Relaxed structures from a DFT study of Ru(C2H4) adsorbed on Ru(0001)

They can include metastable forms and reference structures, such as a clean host or a free molecule. Learned potentials proposed many of the starting structures, and made any amorphous part.

A slab (C2H4Ru65), relaxed in rev-vdW-DF2 with the first 32 atoms held:
71
Lattice="10.8425 0 0 -5.4212 9.3898 0 0 0 25" pbc="T T F"
Ru 0 1.565 6
Ru 2.711 1.565 6
Ru 5.421 1.565 6
Ru 8.132 1.565 6
Ru -1.355 3.912 6
Ru 1.355 3.912 6
Ru 4.066 3.912 6
Ru 6.777 3.912 6
Ru -2.711 6.26 6
Ru 0 6.26 6
Ru 2.711 6.26 6
Ru 5.421 6.26 6
Ru -4.066 8.607 6
Ru -1.355 8.607 6
Ru 1.355 8.607 6
Ru 4.066 8.607 6
Ru 1.355 0.783 8.138
Ru 4.066 0.783 8.138
Ru 6.777 0.783 8.138
Ru 9.487 0.783 8.138
Ru 0 3.13 8.138
Ru 2.711 3.13 8.138
Ru 5.421 3.13 8.138
Ru 8.132 3.13 8.138
Ru -1.355 5.477 8.138
Ru 1.355 5.477 8.138
Ru 4.066 5.477 8.138
Ru 6.777 5.477 8.138
Ru -2.711 7.825 8.138
Ru 0 7.825 8.138
Ru 2.711 7.825 8.138
Ru 5.421 7.825 8.138
Ru 0.002 1.561 10.266
Ru 2.717 1.562 10.264
Ru 5.423 1.554 10.28
Ru 8.138 1.56 10.266
Ru -1.352 3.908 10.265
Ru 1.362 3.911 10.264
Ru 4.071 3.911 10.264
Ru 6.778 3.903 10.259
Ru -2.71 6.261 10.269
Ru 0.007 6.256 10.266
Ru 2.716 6.255 10.268
Ru 5.426 6.255 10.279
Ru -4.058 8.603 10.263
Ru -1.346 8.606 10.274
Ru 1.356 8.604 10.281
Ru 4.064 8.607 10.257
Ru 1.354 0.784 12.332
Ru 4.058 0.777 12.334
Ru 6.782 0.784 12.333
Ru 9.486 0.785 12.337
Ru 0.007 3.13 12.325
Ru 2.714 3.142 12.331
Ru 5.424 3.108 12.335
Ru 8.13 3.126 12.336
Ru -1.36 5.476 12.333
Ru 1.368 5.472 12.333
Ru -2.7 7.83 12.349
Ru -0.008 7.813 12.333
Ru 2.705 7.832 12.338
Ru 3.955 5.408 12.396
Ru 6.892 5.408 12.379
Ru 5.424 7.968 12.379
Ru 5.52 6.323 14.101
H 4.199 4.486 15.676
C 4.242 5.577 15.718
H 3.271 6.077 15.678
C 5.373 6.235 16.244
H 6.226 5.661 16.619
H 5.295 7.26 16.62

A slab (C2H4Ru65), relaxed in rev-vdW-DF2 with the first 32 atoms held:
71
Lattice="10.8425 0 0 -5.4212 9.3898 0 0 0 25" pbc="T T F"
Ru 0 1.565 6
Ru 2.711 1.565 6
Ru 5.421 1.565 6
Ru 8.132 1.565 6
Ru -1.355 3.912 6
Ru 1.355 3.912 6
Ru 4.066 3.912 6
Ru 6.777 3.912 6
Ru -2.711 6.26 6
Ru 0 6.26 6
Ru 2.711 6.26 6
Ru 5.421 6.26 6
Ru -4.066 8.607 6
Ru -1.355 8.607 6
Ru 1.355 8.607 6
Ru 4.066 8.607 6
Ru 1.355 0.783 8.138
Ru 4.066 0.783 8.138
Ru 6.777 0.783 8.138
Ru 9.487 0.783 8.138
Ru 0 3.13 8.138
Ru 2.711 3.13 8.138
Ru 5.421 3.13 8.138
Ru 8.132 3.13 8.138
Ru -1.355 5.477 8.138
Ru 1.355 5.477 8.138
Ru 4.066 5.477 8.138
Ru 6.777 5.477 8.138
Ru -2.711 7.825 8.138
Ru 0 7.825 8.138
Ru 2.711 7.825 8.138
Ru 5.421 7.825 8.138
Ru 0 1.561 10.281
Ru 2.708 1.564 10.257
Ru 5.429 1.56 10.263
Ru 8.141 1.563 10.274
Ru -1.353 3.901 10.28
Ru 1.361 3.908 10.266
Ru 4.068 3.908 10.266
Ru 6.783 3.91 10.264
Ru -2.706 6.258 10.264
Ru 0.001 6.25 10.259
Ru 2.714 6.256 10.265
Ru 5.428 6.258 10.264
Ru -4.06 8.602 10.268
Ru -1.35 8.602 10.279
Ru 1.356 8.609 10.269
Ru 4.073 8.604 10.266
Ru 1.35 0.789 12.338
Ru 6.787 0.788 12.349
Ru 9.479 0.771 12.333
Ru 0.005 3.131 12.333
Ru 2.709 3.133 12.337
Ru 5.42 3.132 12.332
Ru 8.124 3.125 12.334
Ru -1.352 5.455 12.335
Ru 1.353 5.474 12.336
Ru 4.073 5.477 12.325
Ru 6.779 5.49 12.331
Ru 2.706 7.823 12.333
Ru 5.434 7.819 12.332
Ru 4.069 0.926 12.378
Ru -2.821 7.755 12.396
Ru 0.115 7.756 12.379
Ru -1.255 8.671 14.102
H -2.573 6.838 15.683
C -2.527 7.928 15.723
H -3.496 8.431 15.687
C -1.393 8.585 16.246
H 3.954 0.22 16.621
H -0.539 8.009 16.617

A slab (C2H4Ru65), relaxed in rev-vdW-DF2 with the first 32 atoms held:
71
Lattice="10.8425 0 0 -5.4212 9.3898 0 0 0 25" pbc="T T F"
Ru 0 1.565 6
Ru 2.711 1.565 6
Ru 5.421 1.565 6
Ru 8.132 1.565 6
Ru -1.355 3.912 6
Ru 1.355 3.912 6
Ru 4.066 3.912 6
Ru 6.777 3.912 6
Ru -2.711 6.26 6
Ru 0 6.26 6
Ru 2.711 6.26 6
Ru 5.421 6.26 6
Ru -4.066 8.607 6
Ru -1.355 8.607 6
Ru 1.355 8.607 6
Ru 4.066 8.607 6
Ru 1.355 0.783 8.138
Ru 4.066 0.783 8.138
Ru 6.777 0.783 8.138
Ru 9.487 0.783 8.138
Ru 0 3.13 8.138
Ru 2.711 3.13 8.138
Ru 5.421 3.13 8.138
Ru 8.132 3.13 8.138
Ru -1.355 5.477 8.138
Ru 1.355 5.477 8.138
Ru 4.066 5.477 8.138
Ru 6.777 5.477 8.138
Ru -2.711 7.825 8.138
Ru 0 7.825 8.138
Ru 2.711 7.825 8.138
Ru 5.421 7.825 8.138
Ru 5.427 1.547 10.266
Ru 0.007 1.561 10.266
Ru 2.714 1.571 10.256
Ru 8.141 1.573 10.255
Ru -1.346 3.92 10.273
Ru 1.36 3.917 10.272
Ru 4.078 3.906 10.273
Ru 6.778 3.904 10.268
Ru -2.701 6.261 10.278
Ru 0.006 6.251 10.28
Ru 2.713 6.26 10.276
Ru 5.426 6.27 10.261
Ru -4.061 8.606 10.264
Ru -1.35 8.608 10.267
Ru 1.359 8.609 10.274
Ru 4.074 8.605 10.264
Ru 1.37 0.78 12.329
Ru 9.473 0.784 12.33
Ru 0.001 3.13 12.329
Ru 2.67 3.126 12.327
Ru 8.182 3.132 12.325
Ru -1.343 5.489 12.332
Ru 1.353 5.492 12.332
Ru 6.782 5.471 12.347
Ru -2.707 7.844 12.335
Ru 2.707 7.845 12.333
Ru 5.427 7.864 12.324
Ru 3.951 0.725 12.398
Ru 6.889 0.732 12.393
Ru 5.427 3.258 12.389
Ru 4.065 5.469 12.351
Ru 0.001 7.813 12.354
Ru 5.421 1.385 14.133
C 5.421 4.563 14.127
H 4.517 5.205 14.373
H 6.327 5.204 14.372
C 5.422 3.297 14.954
H 4.508 3.205 15.574
H 6.337 3.206 15.573

A slab (C2H4Ru65), relaxed in rev-vdW-DF2 with the first 32 atoms held:
71
Lattice="10.8425 0 0 -5.4212 9.3898 0 0 0 25" pbc="T T F"
Ru 0 1.565 6
Ru 2.711 1.565 6
Ru 5.421 1.565 6
Ru 8.132 1.565 6
Ru -1.355 3.912 6
Ru 1.355 3.912 6
Ru 4.066 3.912 6
Ru 6.777 3.912 6
Ru -2.711 6.26 6
Ru 0 6.26 6
Ru 2.711 6.26 6
Ru 5.421 6.26 6
Ru -4.066 8.607 6
Ru -1.355 8.607 6
Ru 1.355 8.607 6
Ru 4.066 8.607 6
Ru 1.355 0.783 8.138
Ru 4.066 0.783 8.138
Ru 6.777 0.783 8.138
Ru 9.487 0.783 8.138
Ru 0 3.13 8.138
Ru 2.711 3.13 8.138
Ru 5.421 3.13 8.138
Ru 8.132 3.13 8.138
Ru -1.355 5.477 8.138
Ru 1.355 5.477 8.138
Ru 4.066 5.477 8.138
Ru 6.777 5.477 8.138
Ru -2.711 7.825 8.138
Ru 0 7.825 8.138
Ru 2.711 7.825 8.138
Ru 5.421 7.825 8.138
Ru 0.006 1.559 10.264
Ru 2.704 1.556 10.261
Ru 5.429 1.567 10.268
Ru 8.129 1.553 10.255
Ru -1.355 3.909 10.273
Ru 1.356 3.91 10.276
Ru 4.077 3.906 10.273
Ru 6.795 3.917 10.267
Ru -2.709 6.255 10.267
Ru 0.01 6.259 10.28
Ru 2.709 6.253 10.272
Ru 5.418 6.254 10.256
Ru -4.063 8.603 10.263
Ru -1.351 8.598 10.277
Ru 1.354 8.596 10.273
Ru 4.073 8.603 10.266
Ru 6.8 0.738 12.325
Ru 1.324 0.758 12.324
Ru 4.074 0.781 12.347
Ru 9.479 0.794 12.33
Ru -0.02 3.123 12.332
Ru 1.341 5.473 12.332
Ru 4.049 5.514 12.327
Ru -2.726 7.812 12.335
Ru -0.004 7.809 12.332
Ru 2.711 7.824 12.329
Ru 5.431 7.814 12.329
Ru 2.717 3.134 12.351
Ru 5.313 3.06 12.388
Ru 8.232 3.057 12.393
Ru -1.345 5.483 12.354
Ru 6.768 5.606 12.398
C 4.175 2.412 14.126
Ru 6.931 4.002 14.132
H 4.072 1.308 14.372
H 3.167 2.875 14.373
C 5.272 3.045 14.95
H 5.808 2.299 15.57
H 4.894 3.882 15.57

A slab (C2H4Ru65), relaxed in rev-vdW-DF2 with the first 32 atoms held:
71
Lattice="10.8425 0 0 -5.4212 9.3898 0 0 0 25" pbc="T T F"
Ru 0 1.565 6
Ru 2.711 1.565 6
Ru 5.421 1.565 6
Ru 8.132 1.565 6
Ru -1.355 3.912 6
Ru 1.355 3.912 6
Ru 4.066 3.912 6
Ru 6.777 3.912 6
Ru -2.711 6.26 6
Ru 0 6.26 6
Ru 2.711 6.26 6
Ru 5.421 6.26 6
Ru -4.066 8.607 6
Ru -1.355 8.607 6
Ru 1.355 8.607 6
Ru 4.066 8.607 6
Ru 1.355 0.783 8.138
Ru 4.066 0.783 8.138
Ru 6.777 0.783 8.138
Ru 9.487 0.783 8.138
Ru 0 3.13 8.138
Ru 2.711 3.13 8.138
Ru 5.421 3.13 8.138
Ru 8.132 3.13 8.138
Ru -1.355 5.477 8.138
Ru 1.355 5.477 8.138
Ru 4.066 5.477 8.138
Ru 6.777 5.477 8.138
Ru -2.711 7.825 8.138
Ru 0 7.825 8.138
Ru 2.711 7.825 8.138
Ru 5.421 7.825 8.138
Ru 4.074 3.898 10.248
Ru -2.713 6.251 10.248
Ru 0.005 1.557 10.268
Ru 2.714 1.561 10.263
Ru 5.428 1.555 10.278
Ru 8.137 1.563 10.272
Ru -1.346 3.908 10.269
Ru 1.363 3.908 10.26
Ru 6.779 3.92 10.277
Ru 0.004 6.255 10.271
Ru 2.72 6.255 10.267
Ru 5.421 6.254 10.274
Ru -4.052 8.605 10.264
Ru -1.341 8.609 10.269
Ru 1.359 8.604 10.274
Ru 4.07 8.603 10.264
Ru 1.348 0.774 12.328
Ru 4.064 0.788 12.328
Ru 6.784 0.782 12.33
Ru 9.493 0.788 12.334
Ru 0.009 3.121 12.32
Ru 2.719 3.14 12.329
Ru 5.428 3.112 12.326
Ru 8.123 3.117 12.327
Ru 1.365 5.47 12.331
Ru 0.043 7.833 12.32
Ru 3.945 5.391 12.382
Ru 6.855 5.448 12.424
Ru -1.36 5.455 12.359
Ru -2.685 7.838 12.359
Ru 2.701 7.817 12.353
Ru 5.413 7.966 12.407
C -2.721 6.267 14.082
Ru 5.144 6.427 14.148
H -2.483 7.383 14.253
H -1.758 5.728 14.374
C 6.964 5.917 14.976
H 7.01 4.898 15.386
H 6.811 6.666 15.797
